Relaxed crystal structures

Cu4Hg8Ga3RhS16 (I-4), relaxed in r2SCAN:
{"group": "I-4", "cell": {"a": 7.993, "c": 21.986}, "sites": [["Cu", "8g", 0.2487, 0.2494, 0.1244], ["Hg", "4e", 0, 0, 0.242], ["Hg", "4f", 0, 0.5, 0.5019], ["Hg", "8g", 0.2482, 0.7486, 0.1273], ["Ga", "2a", 0, 0, 0], ["Ga", "2b", 0, 0, 0.5], ["Ga", "2c", 0, 0.5, 0.25], ["Rh", "2d", 0, 0.5, 0.75], ["S", "8g", 0.0194, 0.2273, 0.5632], ["S", "8g", 0.0205, 0.2298, 0.0624], ["S", "8g", 0.0226, 0.7318, 0.3116], ["S", "8g", 0.0238, 0.7244, 0.815]]}

Cu4Hg8Ga3TaS16 (I-4), relaxed in r2SCAN:
{"group": "I-4", "cell": {"a": 8.078, "c": 21.897}, "sites": [["Cu", "8g", 0.2472, 0.2512, 0.1241], ["Hg", "4e", 0, 0, 0.2518], ["Hg", "4f", 0, 0.5, 0.5025], ["Hg", "8g", 0.2415, 0.745, 0.1225], ["Ga", "2a", 0, 0, 0], ["Ga", "2b", 0, 0, 0.5], ["Ga", "2c", 0, 0.5, 0.25], ["Ta", "2d", 0, 0.5, 0.75], ["S", "8g", 0.0203, 0.272, 0.6849], ["S", "8g", 0.0207, 0.7732, 0.9368], ["S", "8g", 0.0228, 0.2721, 0.1875], ["S", "8g", 0.0236, 0.771, 0.4381]]}

Cu4Hg8PdGa3S16 (I-4), relaxed in r2SCAN:
{"group": "I-4", "cell": {"a": 8.013, "c": 21.963}, "sites": [["Cu", "8g", 0.2458, 0.2493, 0.3735], ["Hg", "4e", 0, 0, 0.247], ["Hg", "4f", 0, 0.5, 0.0066], ["Hg", "8g", 0.2475, 0.2514, 0.1216], ["Pd", "2a", 0, 0, 0], ["Ga", "2b", 0, 0, 0.5], ["Ga", "2c", 0, 0.5, 0.25], ["Ga", "2d", 0, 0.5, 0.75], ["S", "8g", 0.0185, 0.269, 0.3117], ["S", "8g", 0.0193, 0.2735, 0.8136], ["S", "8g", 0.0212, 0.7691, 0.5621], ["S", "8g", 0.0268, 0.7685, 0.0655]]}

AgCu4Hg8Ga3S16 (I-4), relaxed in r2SCAN:
{"group": "I-4", "cell": {"a": 7.994, "c": 22.237}, "sites": [["Ag", "2a", 0, 0, 0], ["Cu", "8g", 0.2422, 0.2464, 0.3715], ["Hg", "4e", 0, 0, 0.244], ["Hg", "4f", 0, 0.5, 0.0061], ["Hg", "8g", 0.247, 0.2529, 0.121], ["Ga", "2b", 0, 0, 0.5], ["Ga", "2c", 0, 0.5, 0.25], ["Ga", "2d", 0, 0.5, 0.75], ["S", "8g", 0.016, 0.2653, 0.3096], ["S", "8g", 0.0197, 0.2758, 0.8143], ["S", "8g", 0.0219, 0.7693, 0.5623], ["S", "8g", 0.0285, 0.7602, 0.0689]]}

Cu4Hg8Ga3RhS16 (C2), relaxed in HSEsol:
{"group": "C2", "cell": {"a": 10.977, "b": 22.037, "c": 7.854, "beta": 134.2}, "sites": [["Cu", "4c", 0.2391, 0, 0.9857], ["Cu", "4c", 0.248, 0.7505, 0.5095], ["Hg", "2a", 0, 0.1332, 0], ["Hg", "2a", 0, 0.6211, 0], ["Hg", "2b", 0, 0.3779, 0.5], ["Hg", "2b", 0, 0.8753, 0.5], ["Hg", "4c", 0.2399, 0.5038, 0.4922], ["Hg", "4c", 0.2457, 0.2521, 0.9794], ["Ga", "2a", 0, 0.3763, 0], ["Ga", "2a", 0, 0.8762, 0], ["Ga", "2b", 0, 0.1254, 0.5], ["Rh", "2b", 0, 0.6261, 0.5], ["S", "4c", 0.0115, 0.0646, 0.7456], ["S", "4c", 0.0166, 0.8134, 0.2455], ["S", "4c", 0.0221, 0.3139, 0.2525], ["S", "4c", 0.0336, 0.5618, 0.7583], ["S", "4c", 0.2244, 0.6913, 0.721], ["S", "4c", 0.2295, 0.9387, 0.2113], ["S", "4c", 0.2313, 0.4386, 0.2168], ["S", "4c", 0.233, 0.1869, 0.7056]]}

Cu4Hg8AuGa3S16 (I-4), relaxed in r2SCAN:
{"group": "I-4", "cell": {"a": 7.985, "c": 22.246}, "sites": [["Cu", "8g", 0.2444, 0.2475, 0.3722], ["Hg", "4e", 0, 0, 0.2448], ["Hg", "4f", 0, 0.5, 0.0071], ["Hg", "8g", 0.2467, 0.7506, 0.3779], ["Au", "2a", 0, 0, 0], ["Ga", "2b", 0, 0, 0.5], ["Ga", "2c", 0, 0.5, 0.25], ["Ga", "2d", 0, 0.5, 0.75], ["S", "8g", 0.0179, 0.2663, 0.3102], ["S", "8g", 0.0195, 0.2753, 0.814], ["S", "8g", 0.0228, 0.7685, 0.5618], ["S", "8g", 0.0259, 0.7641, 0.0686]]}

Cu4Hg8Ga3NbS16 (I-4), relaxed in r2SCAN:
{"group": "I-4", "cell": {"a": 8.048, "c": 21.988}, "sites": [["Cu", "8g", 0.2472, 0.2527, 0.1236], ["Hg", "4e", 0, 0, 0.2523], ["Hg", "4f", 0, 0.5, 0.5039], ["Hg", "8g", 0.2444, 0.2556, 0.376], ["Ga", "2a", 0, 0, 0], ["Ga", "2b", 0, 0, 0.5], ["Ga", "2c", 0, 0.5, 0.25], ["Nb", "2d", 0, 0.5, 0.75], ["S", "8g", 0.02, 0.774, 0.9364], ["S", "8g", 0.021, 0.2669, 0.6836], ["S", "8g", 0.0225, 0.2714, 0.1875], ["S", "8g", 0.0221, 0.7689, 0.439]]}

Cu4Hg8Ga3IrS16 (I-4), relaxed in r2SCAN:
{"group": "I-4", "cell": {"a": 8.096, "c": 21.45}, "sites": [["Cu", "8g", 0.248, 0.2515, 0.6257], ["Hg", "4e", 0, 0, 0.2556], ["Hg", "4f", 0, 0.5, 0.5007], ["Hg", "8g", 0.245, 0.2474, 0.3728], ["Ga", "2a", 0, 0, 0], ["Ga", "2b", 0, 0, 0.5], ["Ga", "2c", 0, 0.5, 0.25], ["Ir", "2d", 0, 0.5, 0.75], ["S", "8g", 0.0176, 0.7715, 0.9362], ["S", "8g", 0.0207, 0.2702, 0.1874], ["S", "8g", 0.0243, 0.7723, 0.4368], ["S", "8g", 0.0252, 0.2745, 0.6892]]}

Cu4Hg8PtGa3S16 (I-4), relaxed in r2SCAN:
{"group": "I-4", "cell": {"a": 8.018, "c": 21.93}, "sites": [["Cu", "8g", 0.2481, 0.2499, 0.3742], ["Hg", "4e", 0, 0, 0.2473], ["Hg", "4f", 0, 0.5, 0.0071], ["Hg", "8g", 0.2467, 0.7507, 0.3772], ["Pt", "2a", 0, 0, 0], ["Ga", "2b", 0, 0, 0.5], ["Ga", "2c", 0, 0.5, 0.25], ["Ga", "2d", 0, 0.5, 0.75], ["S", "8g", 0.0188, 0.2732, 0.8136], ["S", "8g", 0.021, 0.2696, 0.3119], ["S", "8g", 0.022, 0.7687, 0.5618], ["S", "8g", 0.0242, 0.7713, 0.0652]]}
